Relaxed crystal structures

Tl2UO4 (I4/mmm), relaxed in r2SCAN:
{"group": "I4/mmm", "cell": {"a": 4.355, "c": 13.865}, "sites": [["Tl", "4e", 0, 0, 0.3463], ["U", "2a", 0, 0, 0], ["O", "4c", 0, 0.5, 0], ["O", "4e", 0, 0, 0.1386]]}

Tl2WO4 (I4/mmm), relaxed in r2SCAN:
{"group": "I4/mmm", "cell": {"a": 3.864, "c": 15.491}, "sites": [["Tl", "4e", 0, 0, 0.3366], ["W", "2a", 0, 0, 0], ["O", "4c", 0, 0.5, 0], ["O", "4e", 0, 0, 0.1212]]}

Rb2WO4 (I4/mmm), relaxed in r2SCAN:
{"group": "I4/mmm", "cell": {"a": 3.942, "c": 14.385}, "sites": [["Rb", "4e", 0, 0, 0.3399], ["W", "2a", 0, 0, 0], ["O", "4c", 0, 0.5, 0], ["O", "4e", 0, 0, 0.1294]]}

In2WO4 (I4/mmm), relaxed in r2SCAN:
{"group": "I4/mmm", "cell": {"a": 3.824, "c": 16.05}, "sites": [["In", "4e", 0, 0, 0.3387], ["W", "2a", 0, 0, 0], ["O", "4c", 0, 0.5, 0], ["O", "4e", 0, 0, 0.1176]]}

Rb2TcO4 (I4/mmm), relaxed in r2SCAN:
{"group": "I4/mmm", "cell": {"a": 3.973, "c": 13.968}, "sites": [["Rb", "4e", 0, 0, 0.3488], ["Tc", "2a", 0, 0, 0], ["O", "4c", 0, 0.5, 0], ["O", "4e", 0, 0, 0.1295]]}

Tl2TaO4 (I4/mmm), relaxed in r2SCAN:
{"group": "I4/mmm", "cell": {"a": 3.931, "c": 14.008}, "sites": [["Tl", "4e", 0, 0, 0.3382], ["Ta", "2a", 0, 0, 0], ["O", "4c", 0, 0.5, 0], ["O", "4e", 0, 0, 0.1435]]}

Tl2NpO4 (I4/mmm), relaxed in r2SCAN:
{"group": "I4/mmm", "cell": {"a": 4.329, "c": 13.913}, "sites": [["Tl", "4e", 0, 0, 0.3492], ["Np", "2a", 0, 0, 0], ["O", "4c", 0, 0.5, 0], ["O", "4e", 0, 0, 0.1358]]}
